Relaxed surfaces of SbTaO4F2 (C2)

Miller indices refer to the conventional cell with roughly a = 9.0 Å, b = 5.2 Å, c = 9.6 Å, beta = 108.2°. A slab's termination, or an adsorbate's site, needn't be the most stable one. Unless it was free, the lattice is the bulk crystal's, which may come from another functional.

A (42-1) slab (24 F, 48 O, 12 Sb and 12 Ta atoms), relaxed in r2SCAN with the first 40 atoms held:
96
Lattice="9.546 0 0 4.0921 13.2205 0 0 0 26.2503" pbc="T T F"
O 3.513 5.214 10.988
O 12.179 10.058 11.011
F 11.38 7.399 11.123
Sb 4.162 11.175 11.293
O 2.463 1.796 11.68
O 5.686 12.332 11.697
O 10.344 4.125 11.816
F 5.273 3.292 11.88
Sb 10.706 9.219 11.91
O 6.952 0.977 11.954
F 6.063 5.858 12.093
Ta 7.846 6.95 12.315
O 9.168 8.206 12.56
O 9.922 10.862 12.585
F 8.184 12.936 12.619
O 9.429 1.634 12.723
Ta 4.25 4.963 12.655
O 4.855 10.01 12.699
F 12.723 12.195 12.835
Sb 1.412 2.751 13.005
O 2.936 3.908 13.409
O 3.806 6.592 13.392
O 11.687 8.921 13.528
Sb 7.957 0.795 13.622
F 6.616 8.088 13.592
O 8.295 5.774 13.665
F 7.406 10.655 13.805
Ta 9.188 11.746 14.026
O 7.173 2.438 14.297
F 5.435 4.512 14.331
O 10.51 13.002 14.271
O 2.106 1.586 14.411
O 10.772 6.43 14.434
Ta 5.593 9.759 14.366
F 9.974 3.771 14.547
Sb 2.755 7.547 14.716
O 4.279 8.704 15.121
O 5.148 11.389 15.104
O 8.937 0.497 15.239
F 7.959 12.884 15.303
F 12.288 12.478 7.158
O 9.612 10.019 7.374
O 3.232 7.185 7.918
O 4.117 8.263 7.997
F 9.296 3.588 8.628
F 6.521 7.064 8.551
F 7.236 9.517 8.597
Sb 11.729 12.818 8.891
O 7.177 1.383 9.015
Ta 9.044 10.345 8.961
O 2.129 0.496 9.23
O 10.825 5.492 9.277
Ta 5.532 8.49 9.326
O 10.211 11.871 9.315
F 5.455 3.344 9.399
Sb 2.848 6.451 9.743
O 5.069 10.239 9.841
F 7.813 11.637 9.993
O 9.84 9.15 10.149
O 13.112 12.596 10.086
Sb 9.391 4.505 10.253
F 4.782 0.992 10.368
O 4.332 7.537 10.375
Ta 6.432 2.248 10.617
O 8.517 6.119 10.747
Ta 2.855 0.201 10.767
O 7.847 3.443 10.773
F 6.781 8.219 10.935
Sb 9.287 5.677 15.418
O 9.678 10.669 15.457
F 4.729 2.021 15.689
Ta 6.602 3.229 15.946
F 6.729 9.317 15.919
Ta 2.919 1.384 15.991
O 3.473 6.31 16.019
O 8.476 7.264 16.042
O 7.988 4.491 16.142
F 11.314 8.549 16.224
Sb 4.3 12.488 16.4
O 2.447 2.87 16.929
O 10.505 5.35 16.899
O 1.788 0.192 16.959
F 5.228 4.257 17.008
O 7.051 2.028 17.095
Sb 10.559 10.259 17.202
F 6.125 6.614 17.441
O 12.735 11.569 17.491
Ta 4.2 6.231 17.712
Ta 7.828 7.902 17.782
O 9.056 9.383 17.915
Sb 1.512 4.097 18.194
O 3.71 7.724 18.4
O 3.106 4.981 18.717
F 6.46 8.826 18.708
O 8.523 6.78 18.886
O 10.096 3.082 19.315

A (31-2) slab (20 F, 40 O, 10 Sb and 10 Ta atoms), relaxed in r2SCAN with the first 30 atoms held:
80
Lattice="9.0253 0 0 1.556 9.4183 0 0 0 27.6218" pbc="T T F"
Ta 4.528 3.697 11.438
O 2.73 7.544 11.518
O 6.305 7.498 11.484
O 8.979 0.495 11.749
Sb 7.524 1.729 11.91
O 6.056 2.99 12.195
F 1.068 5.45 12.533
F 4.906 5.441 12.548
O 8.666 3.099 12.704
O 3.282 3.159 12.685
Sb 2.911 9.059 12.742
F 7.497 5.65 13.224
Ta 5.978 7.101 13.254
O 4.449 8.102 13.473
O 1.641 1.143 13.894
F 7.164 1.105 13.877
Ta 8.992 4.386 13.979
O 1.744 8.187 14.025
O 7.194 8.232 14.059
O 4.417 1.183 14.29
Sb 2.962 2.417 14.451
O 1.494 3.678 14.736
F 5.532 6.138 15.074
F 9.37 6.129 15.089
O 4.105 3.788 15.246
O 7.746 3.847 15.227
Sb 5.819 0.329 15.283
F 2.936 6.339 15.765
Ta 1.416 7.79 15.795
O 8.913 8.79 16.014
F 6.141 5.196 6.712
F 8.674 3.929 7.534
O 2.741 0.61 7.604
O 9.093 1.12 7.925
O 4.401 7.111 8.038
Sb 2.757 8.744 8.004
Ta 5.785 6.046 8.313
Ta 9.143 2.689 8.862
O 7.23 6.95 8.868
O 1.804 7.092 8.897
F 8.803 9.123 9.016
O 6.125 9.248 9.328
Sb 3.115 1.019 9.538
O 1.827 2.519 9.542
F 5.548 4.84 9.809
O 3.227 9.186 9.774
F 9.604 4.763 9.884
O 4.325 2.483 10.049
O 7.807 2.481 10.123
Sb 7.563 8.422 10.268
F 3.133 5.026 10.609
Ta 1.527 6.431 10.617
O 8.967 7.292 10.984
O 6.184 0.446 11.506
F 2.911 0.648 11.597
F 2.59 1.821 16.4
O 6.07 1.85 16.381
Ta 4.444 5.053 16.511
O 6.177 8.96 16.548
O 2.675 8.869 16.596
O 8.954 1.895 16.699
Sb 7.426 3.026 16.996
O 5.99 4.394 17.215
F 10.005 6.91 17.664
O 3.196 4.511 17.793
O 8.63 4.461 17.756
F 7.392 6.901 17.821
Sb 1.146 0.975 17.883
F 4.727 6.711 17.897
Ta 5.713 8.435 18.258
O 2.776 0.225 18.644
F 7.168 2.543 18.796
Ta 8.751 5.863 18.825
O 8.963 0.066 19.029
O 1.394 2.558 19.02
Sb 2.574 3.932 19.523
O 6.854 8.759 19.516
O 1.259 5.336 19.792
F 7.533 5.704 20.196
O 3.835 3.837 20.803
